Relaxed structures from a DFT study of a recoiling Ge atom in Ge (Fd-3m); bonded to 4 Ge, 144-atom cell at 0 K, 52° from pointing at a bonded neighbour, on a line that passes 1.9 Å from the Ge atom 1.5 Å ahead

They can include metastable forms, forms that only their symmetry keeps from distorting, and reference structures, such as a clean host or a free molecule. Many lattices were held, and may come from another functional. Learned potentials proposed many of the starting structures, and made any amorphous part.

A supercell (144 Ge atoms), relaxed in r2SCAN:
144
Lattice="11.3572 -8.5179 -8.5179 11.3572 -8.5179 8.5179 -11.3572 -8.5179 -8.5179" pbc="T T T"
Ge -1.42 -15.616 -15.616
Ge 2.839 -17.036 -14.197
Ge 0 -14.197 -14.197
Ge 4.259 -18.455 -12.777
Ge 1.42 -15.616 -12.777
Ge -1.42 -12.777 -12.777
Ge 4.259 -12.777 -12.777
Ge 5.679 -17.036 -11.357
Ge -2.839 -14.197 -11.357
Ge 2.839 -14.197 -11.357
Ge -5.679 -11.357 -11.357
Ge 0 -11.357 -11.357
Ge 5.679 -11.357 -11.357
Ge 7.098 -18.455 -9.938
Ge -1.42 -15.616 -9.938
Ge 4.259 -15.616 -9.938
Ge -4.259 -12.777 -9.938
Ge 1.42 -12.777 -9.938
Ge 7.098 -12.777 -9.938
Ge -7.098 -9.938 -9.938
Ge -1.42 -9.938 -9.938
Ge 4.259 -9.938 -9.938
Ge 8.518 -22.714 -8.518
Ge 5.679 -19.875 -8.518
Ge 2.839 -17.036 -8.518
Ge 8.518 -17.036 -8.518
Ge 0 -14.197 -8.518
Ge 5.679 -14.197 -8.518
Ge -2.839 -11.357 -8.518
Ge 2.839 -11.357 -8.518
Ge 8.518 -11.357 -8.518
Ge -5.679 -8.518 -8.518
Ge 0 -8.518 -8.518
Ge 5.679 -8.518 -8.518
Ge 7.098 -21.295 -7.098
Ge 12.777 -21.295 -7.098
Ge 4.259 -18.455 -7.098
Ge 9.938 -18.455 -7.098
Ge 1.42 -15.616 -7.098
Ge 7.098 -15.616 -7.098
Ge 12.777 -15.616 -7.098
Ge -1.42 -12.777 -7.098
Ge 4.259 -12.777 -7.098
Ge 9.938 -12.777 -7.098
Ge -4.259 -9.938 -7.098
Ge 1.42 -9.938 -7.098
Ge 7.098 -9.938 -7.098
Ge 12.777 -9.938 -7.098
Ge -7.098 -7.098 -7.098
Ge -1.42 -7.098 -7.098
Ge 4.259 -7.098 -7.098
Ge 8.518 -19.875 -5.679
Ge 14.197 -19.875 -5.679
Ge 5.679 -17.036 -5.679
Ge 11.357 -17.036 -5.679
Ge -2.839 -14.197 -5.679
Ge 2.839 -14.197 -5.679
Ge 8.518 -14.197 -5.679
Ge 14.197 -14.197 -5.679
Ge -5.679 -11.357 -5.679
Ge 0 -11.357 -5.679
Ge 5.679 -11.357 -5.679
Ge 11.357 -11.357 -5.679
Ge -2.839 -8.518 -5.679
Ge 2.839 -8.518 -5.679
Ge 8.518 -8.518 -5.679
Ge -5.679 -5.679 -5.679
Ge 0 -5.679 -5.679
Ge 5.679 -5.679 -5.679
Ge 7.098 -18.455 -4.259
Ge 12.777 -18.455 -4.259
Ge -1.42 -15.616 -4.259
Ge 4.259 -15.616 -4.259
Ge 9.938 -15.616 -4.259
Ge 15.616 -15.616 -4.259
Ge -4.259 -12.777 -4.259
Ge 1.42 -12.777 -4.259
Ge 7.098 -12.777 -4.259
Ge 12.777 -12.777 -4.259
Ge -1.42 -9.938 -4.259
Ge 4.259 -9.938 -4.259
Ge 9.938 -9.938 -4.259
Ge -4.259 -7.098 -4.259
Ge 1.42 -7.098 -4.259
Ge 7.098 -7.098 -4.259
Ge -1.42 -4.259 -4.259
Ge 4.259 -4.259 -4.259
Ge 2.839 -17.036 -2.839
Ge 8.518 -17.036 -2.839
Ge 14.197 -17.036 -2.839
Ge 0 -14.197 -2.839
Ge 5.679 -14.197 -2.839
Ge 11.357 -14.197 -2.839
Ge 17.036 -14.197 -2.839
Ge -2.839 -11.357 -2.839
Ge 2.839 -11.357 -2.839
Ge 8.518 -11.357 -2.839
Ge 14.197 -11.357 -2.839
Ge 0 -8.518 -2.839
Ge 5.679 -8.518 -2.839
Ge 11.357 -8.518 -2.839
Ge -2.839 -5.679 -2.839
Ge 2.839 -5.679 -2.839
Ge 0 -2.839 -2.839
Ge 1.42 -15.616 -1.42
Ge 7.098 -15.616 -1.42
Ge 12.777 -15.616 -1.42
Ge 18.455 -15.616 -1.42
Ge -1.42 -12.777 -1.42
Ge 4.259 -12.777 -1.42
Ge 9.938 -12.777 -1.42
Ge 15.616 -12.777 -1.42
Ge 1.42 -9.938 -1.42
Ge 7.098 -9.938 -1.42
Ge 12.777 -9.938 -1.42
Ge -1.42 -7.098 -1.42
Ge 4.259 -7.098 -1.42
Ge 1.42 -4.259 -1.42
Ge -1.42 -1.42 -1.42
Ge 2.839 -14.197 0
Ge 8.518 -14.197 0
Ge 14.197 -14.197 0
Ge 0 -11.357 0
Ge 5.679 -11.357 0
Ge 11.357 -11.357 0
Ge 2.839 -8.518 0
Ge 8.518 -8.518 0
Ge 0 -5.679 0
Ge 5.679 -5.679 0
Ge 2.839 -2.839 0
Ge 0 0 0
Ge 7.098 -12.777 1.42
Ge 12.777 -12.777 1.42
Ge 4.259 -9.938 1.42
Ge 9.938 -9.938 1.42
Ge 7.098 -7.098 1.42
Ge 4.259 -4.259 1.42
Ge 8.518 -11.357 2.839
Ge 14.197 -11.357 2.839
Ge 5.679 -8.518 2.839
Ge 11.357 -8.518 2.839
Ge 7.098 -9.938 4.259
Ge 12.777 -9.938 4.259
Ge 8.518 -8.518 5.679

A supercell after a recoil (144 Ge atoms), relaxed in r2SCAN:
144
Lattice="11.3572 -8.5179 -8.5179 11.3572 -8.5179 8.5179 -11.3572 -8.5179 -8.5179" pbc="T T T"
Ge 2.921 -17.024 -14.196
Ge 4.347 -18.45 -12.786
Ge 1.503 -15.599 -12.765
Ge 0.079 -17.03 -11.367
Ge 5.771 -17.043 -11.351
Ge -2.726 -14.169 -11.383
Ge 2.957 -14.187 -11.373
Ge 5.606 -11.438 -11.428
Ge -1.341 -15.609 -9.952
Ge 4.357 -15.612 -9.95
Ge 1.515 -12.781 -9.966
Ge 7.119 -12.767 -9.971
Ge 7.203 -18.456 -9.929
Ge -4.153 -12.772 -9.948
Ge -6.996 -9.943 -9.937
Ge -2.715 -11.351 -8.555
Ge 8.64 -22.683 -8.489
Ge 5.774 -19.875 -8.52
Ge 8.63 -17.059 -8.493
Ge 2.952 -17.048 -8.545
Ge 0.074 -14.171 -8.546
Ge 5.766 -14.207 -8.513
Ge 2.923 -11.352 -8.53
Ge 8.55 -11.376 -8.512
Ge -5.583 -8.519 -8.517
Ge 5.742 -8.528 -8.495
Ge 1.581 -15.54 -7.181
Ge 10.084 -24.077 -7.068
Ge 7.197 -21.277 -7.082
Ge 4.357 -18.454 -7.102
Ge 10.097 -18.468 -7.084
Ge 7.2 -15.626 -7.097
Ge 12.86 -15.639 -7.105
Ge -1.34 -12.778 -7.107
Ge 4.363 -12.754 -7.108
Ge 10.007 -12.78 -7.1
Ge -4.148 -9.94 -7.124
Ge 1.497 -9.941 -7.104
Ge 7.196 -9.907 -7.083
Ge 12.856 -9.94 -7.078
Ge -1.352 -7.109 -7.108
Ge 4.337 -7.093 -7.087
Ge 13.223 -21.109 -6.917
Ge 0.159 -16.953 -5.751
Ge 11.577 -22.616 -5.72
Ge 8.644 -19.869 -5.678
Ge 5.773 -17.039 -5.68
Ge -2.806 -14.188 -5.708
Ge 2.948 -14.166 -5.676
Ge 8.628 -14.226 -5.672
Ge 14.277 -14.208 -5.682
Ge 0.068 -11.35 -5.681
Ge 11.42 -11.359 -5.67
Ge -5.568 -11.347 -5.68
Ge 5.784 -11.348 -5.673
Ge -2.781 -8.503 -5.675
Ge 2.922 -8.527 -5.682
Ge 8.638 -8.488 -5.676
Ge 0.103 -5.706 -5.707
Ge 5.774 -5.679 -5.679
Ge 11.569 -17.128 -5.631
Ge -5.755 -5.619 -5.619
Ge 15.309 -21.106 -4.464
Ge 13.23 -18.628 -4.447
Ge 10.094 -21.278 -4.274
Ge 7.203 -18.461 -4.27
Ge 10.08 -15.662 -4.277
Ge 4.355 -15.611 -4.268
Ge -1.352 -15.537 -4.257
Ge 1.506 -12.756 -4.267
Ge 7.197 -12.789 -4.263
Ge 12.859 -12.781 -4.266
Ge -1.342 -9.92 -4.259
Ge 4.348 -9.94 -4.256
Ge -4.239 -7.072 -4.282
Ge 1.505 -7.111 -4.255
Ge 7.2 -7.09 -4.258
Ge -1.354 -4.344 -4.263
Ge 4.355 -4.262 -4.255
Ge 15.694 -15.62 -4.241
Ge -4.156 -12.756 -4.237
Ge 10.004 -9.937 -4.239
Ge 11.578 -19.832 -2.94
Ge 8.634 -17.051 -2.857
Ge 14.251 -17.044 -2.852
Ge 17.096 -14.158 -2.855
Ge 14.276 -11.349 -2.853
Ge 5.779 -19.874 -2.846
Ge 2.947 -17.015 -2.819
Ge 0.104 -14.165 -2.819
Ge 5.772 -14.193 -2.845
Ge 11.437 -14.201 -2.842
Ge 8.566 -11.355 -2.817
Ge -2.717 -11.349 -2.814
Ge 2.921 -11.349 -2.832
Ge 0.082 -8.521 -2.836
Ge 5.769 -8.514 -2.841
Ge -2.809 -5.706 -2.819
Ge 2.947 -5.703 -2.85
Ge 0.157 -2.914 -2.757
Ge 10.092 -18.467 -1.477
Ge 15.697 -18.438 -1.435
Ge 1.508 -15.611 -1.421
Ge 7.189 -15.639 -1.447
Ge 12.858 -15.612 -1.422
Ge 4.329 -12.798 -1.426
Ge 10 -12.782 -1.429
Ge 15.687 -12.755 -1.417
Ge -1.279 -12.746 -1.369
Ge 7.114 -9.959 -1.381
Ge 1.501 -9.925 -1.407
Ge 12.858 -9.926 -1.436
Ge -1.344 -7.109 -1.416
Ge 4.354 -7.108 -1.417
Ge 18.461 -15.521 -1.335
Ge 1.581 -4.337 -1.34
Ge -1.352 -1.414 -1.345
Ge 0.103 -17.009 0.022
Ge 11.444 -17.035 -0.011
Ge 2.892 -14.182 0.012
Ge 8.583 -14.213 -0.016
Ge 14.284 -14.203 -0.008
Ge 11.461 -11.381 -0.028
Ge 2.951 -8.533 0.011
Ge 8.555 -8.497 -0.027
Ge 0.066 -5.7 0.024
Ge 5.767 -5.672 -0.015
Ge 2.95 -2.827 0.032
Ge 0.216 -11.397 0.092
Ge 5.591 -11.3 0.066
Ge 7.006 -12.869 1.327
Ge 10.007 -9.942 1.338
Ge 4.335 -15.616 1.395
Ge 12.87 -12.783 1.412
Ge 7.117 -7.132 1.426
Ge 4.363 -4.266 1.44
Ge 3.942 -10.132 1.62
Ge 8.461 -11.463 2.737
Ge 14.305 -11.377 2.819
Ge 5.601 -8.581 2.761
Ge 9.95 -9.971 4.227
Ge 7.026 -9.95 4.244
Ge 12.926 -9.938 4.259
Ge 8.486 -8.442 5.748
